Relaxed point defects in ScBiO3 (R3c)

Each is one defect in a periodic cell, named by the atoms that it adds and removes. Nearby atoms may have rearranged, and its site needn't be the most stable one. Unless it was free, the lattice is the bulk crystal's, which may come from another functional.

Bi in place of one O atom (Bi13O35Sc12, charge -2, atomic moments summing to 0.8 μB), relaxed in r2SCAN:
60
Lattice="5.756 -6.6464 -4.8081 -2.878 8.308 -4.8081 5.756 6.6464 4.8081" pbc="T T T"
Sc 2.88 1.702 -9.458
Bi 1.446 3.35 -6.302
Bi 3.129 1.134 -5.979
O 4.586 4.724 -6
O 5.533 1.632 -5.893
O 2.384 6.545 -5.903
O 4.662 -1.086 -5.797
Sc 5.715 3.431 -4.904
Sc 2.9 -1.756 -4.712
Bi 5.829 0.113 -4.173
Bi 2.753 4.891 -4.169
O 6.49 -4.665 -3.972
O 4.405 -2.974 -3.984
Bi 8.528 5.175 -4.035
O -1.504 6.984 -3.75
O 6.971 7.671 -3.647
O 4.07 2.924 -3.459
O 1.364 7.816 -3.461
O 7.166 -1.709 -3.427
O 6.804 2.165 -3.401
O 0.621 4.808 -3.353
O 3.21 9.918 -3.44
O 6.027 4.864 -3.327
O 4.046 7.391 -3.254
O 3.305 -0.309 -3.195
O 0.828 1.893 -3.132
Sc 6.012 -3.106 -2.622
Sc 2.786 1.584 -2.496
Sc 0.056 6.546 -2.518
Sc 8.515 1.726 -2.38
Sc 5.731 6.664 -2.374
Sc 2.906 11.616 -2.355
Bi 5.585 3.347 -1.74
Bi 2.784 8.315 -1.737
Bi 8.843 -1.593 -1.633
Bi 2.765 -1.586 -1.39
O 4.454 1.224 -1.064
O 2.526 13.362 -1.124
O 7.515 0.431 -1.002
Bi -0.13 3.19 -1.032
O 2.548 3.184 -0.958
O 4.657 5.404 -0.974
O 1.656 6.353 -0.967
O 1.87 0.414 -0.948
O 10.156 1.347 -0.915
O 7.889 3.161 -0.857
O 7.261 6.18 -0.895
O 1.671 10.703 -0.913
O 4.261 11.158 -0.691
O 4.945 8.033 -0.564
Sc 5.729 -0.053 -0.09
Sc 2.928 5.001 -0.052
Sc 5.371 9.854 0.531
Bi 2.976 1.693 0.648
Bi 8.405 1.64 0.689
Bi 5.665 6.577 0.857
O 4.032 3.905 1.45
O 3.465 6.634 1.499
O 7.405 4.254 1.65
O 3.883 9.929 1.841

Bi in place of one O atom (Bi13O35Sc12, charge -4, atomic moments summing to 0.7 μB), loosely relaxed in r2SCAN:
60
Lattice="5.756 -6.6464 -4.8081 -2.878 8.308 -4.8081 5.756 6.6464 4.8081" pbc="T T T"
Bi 3.157 0.982 -6.17
O 4.752 4.681 -6.184
Bi 1.571 3.557 -6.117
O 4.392 -0.878 -5.952
Bi 0.334 6.326 -5.876
O 5.338 1.593 -5.732
Sc 5.603 3.416 -4.85
Sc 2.822 8.198 -4.814
Sc -2.796 8.33 -4.762
O 4.55 -2.671 -3.996
Bi 5.588 0.036 -3.958
Bi 8.499 5.007 -4.041
O 6.347 -4.641 -3.949
O 3.276 0.21 -3.761
Bi 2.467 5.021 -3.786
O 7.318 -1.716 -3.414
O 6.124 4.853 -3.385
O -1.62 7.345 -3.377
O 7.055 7.842 -3.447
O 6.722 1.966 -3.269
O 4.222 2.885 -3.279
O 3.405 9.89 -3.326
O 4.042 7.354 -3.217
O 1.36 8.144 -3.223
O 0.253 4.681 -3.067
O 0.796 1.915 -3.029
Sc 6.043 -2.987 -2.617
Sc 0.107 6.624 -2.469
Sc 8.525 1.574 -2.368
Sc 2.764 1.652 -2.395
Sc 5.747 6.639 -2.391
Sc 3.018 11.653 -2.369
Bi 8.864 -1.716 -1.692
O 5.315 -1.191 -1.697
Bi 5.681 3.263 -1.655
Bi 2.887 8.39 -1.622
O 1.659 6.359 -1.051
O 10.198 1.253 -0.964
Bi -0.042 3.16 -1.037
O 4.704 5.38 -0.969
O 7.305 6.062 -1.034
O 2.534 13.273 -1.031
O 7.538 0.398 -0.852
O 1.941 0.469 -0.878
O 4.475 1.392 -0.895
O 8.143 3.07 -0.892
O 2.377 3.239 -0.898
O 1.703 10.571 -0.843
O 5.187 7.997 -0.684
O 4.314 11.164 -0.72
Sc 2.913 5.075 -0.11
Sc 8.613 4.834 0.102
Sc 5.372 9.73 0.536
Bi 8.531 1.512 0.732
Bi 2.892 1.703 0.757
Bi 5.75 6.45 0.812
O 7.077 4.413 1.304
O 3.547 6.594 1.423
O 3.615 9.679 1.428
O 4.117 3.885 1.45

Bi in place of one Sc atom (Bi13O36Sc11, charge +2), loosely relaxed in r2SCAN:
60
Lattice="5.756 -6.6464 -4.8081 -2.878 8.308 -4.8081 5.756 6.6464 4.8081" pbc="T T T"
Bi 2.874 1.66 -9.543
O 3.911 0.463 -8.093
O 3.404 3.15 -8.097
Bi 2.876 1.648 -6.322
O 4.442 4.613 -5.757
O 4.676 -1.166 -5.739
O 5.236 1.533 -5.724
O 1.809 3.772 -5.725
O 2.405 6.498 -5.748
Sc 2.889 -1.653 -4.82
Sc 5.754 3.327 -4.826
Bi 5.752 0.004 -4.102
Bi 8.648 4.83 -4.055
Bi 2.891 4.969 -4.104
O 3.337 9.876 -3.361
O 3.96 -2.861 -3.328
O 7.053 -2.032 -3.349
O 3.378 -0.124 -3.324
O 1.094 2.144 -3.331
O 6.863 2.156 -3.345
O 4.177 2.961 -3.344
O 6.245 4.848 -3.318
O 0.485 4.872 -3.337
O 3.97 7.141 -3.328
O 1.309 7.984 -3.326
O 7.075 8.014 -3.285
Sc 5.742 -3.332 -2.414
Sc 8.611 1.636 -2.424
Sc 2.878 1.676 -2.416
Sc 5.747 6.626 -2.408
Sc 0.026 6.669 -2.411
Bi 2.91 -1.692 -1.713
Bi 8.556 -1.678 -1.72
Bi 5.75 3.324 -1.714
Bi 0.032 3.386 -1.715
Bi 2.889 8.289 -1.703
O 1.58 6.313 -0.953
O 1.784 0.443 -0.886
O 7.538 0.483 -0.93
O 4.418 1.294 -0.918
O 10.23 1.324 -0.891
O 2.401 3.201 -0.927
O 8.162 3.185 -0.918
O 4.691 5.463 -0.931
O 7.351 6.323 -0.921
O 5.283 8.168 -0.927
O 1.794 10.477 -0.916
O 4.444 11.265 -0.929
O 2.364 13.181 -0.883
Sc 5.745 -0.023 -0.024
Sc 2.886 5.005 -0.03
Sc 5.758 9.955 -0.02
Bi 8.495 1.72 0.737
Bi 3.007 1.75 0.748
Bi 5.759 6.647 0.712
O 3.975 3.805 1.474
O 7.077 4.624 1.48
O 3.356 6.511 1.478
O 4.177 9.61 1.477
Sc 5.772 3.335 2.402

Bi in place of one Sc atom (Bi13O36Sc11, charge +1, atomic moments summing to 0.9 μB), loosely relaxed in r2SCAN:
60
Lattice="5.756 -6.6464 -4.8081 -2.878 8.308 -4.8081 5.756 6.6464 4.8081" pbc="T T T"
O 3.897 0.419 -8.063
O 3.454 3.156 -8.067
Bi 2.875 1.654 -6.383
O 4.452 4.62 -5.754
O 2.427 6.513 -5.768
O 4.67 -1.19 -5.73
O 5.256 1.519 -5.724
O 1.795 3.797 -5.729
Sc 2.872 -1.645 -4.812
Sc 5.747 3.311 -4.822
Bi 5.754 -0.015 -4.104
Bi 8.615 4.839 -4.056
Bi 2.894 4.976 -4.109
O 7.047 -2.04 -3.369
O 4.169 2.981 -3.362
O 3.974 -2.868 -3.347
O 3.406 -0.138 -3.324
O 1.098 2.129 -3.319
O 6.842 2.167 -3.323
O 0.492 4.875 -3.345
O 6.234 4.871 -3.338
O 3.976 7.133 -3.341
O 1.305 7.951 -3.345
O 7.045 8.05 -3.252
O 3.314 9.852 -3.344
Sc 5.756 -3.346 -2.426
Sc 2.899 1.669 -2.422
Sc 8.609 1.657 -2.403
Sc 5.749 6.649 -2.413
Sc 0.004 6.657 -2.417
Sc 2.883 11.629 -2.394
Bi 2.932 -1.697 -1.701
Bi 8.559 -1.689 -1.716
Bi 5.747 3.341 -1.701
Bi 0.028 3.391 -1.705
Bi 2.871 8.279 -1.703
O 1.569 6.286 -0.956
O 1.963 0.435 -0.897
O 7.557 0.487 -0.914
O 4.499 1.33 -0.938
O 10.15 1.492 -0.879
O 2.432 3.195 -0.928
O 8.079 3.224 -0.91
O 4.669 5.491 -0.931
O 7.33 6.315 -0.914
O 5.265 8.18 -0.91
O 1.798 10.388 -0.92
O 4.437 11.262 -0.917
O 2.261 13.034 -0.882
Sc 5.769 -0.017 -0.025
Sc 2.885 4.997 -0.023
Sc 5.755 9.965 -0.007
Bi 3.027 1.72 0.73
Bi 8.521 1.739 0.744
Bi 5.744 6.66 0.703
O 3.976 3.82 1.473
O 7.074 4.631 1.513
O 3.349 6.531 1.489
O 4.19 9.616 1.494
Bi 5.756 6.646 4.786
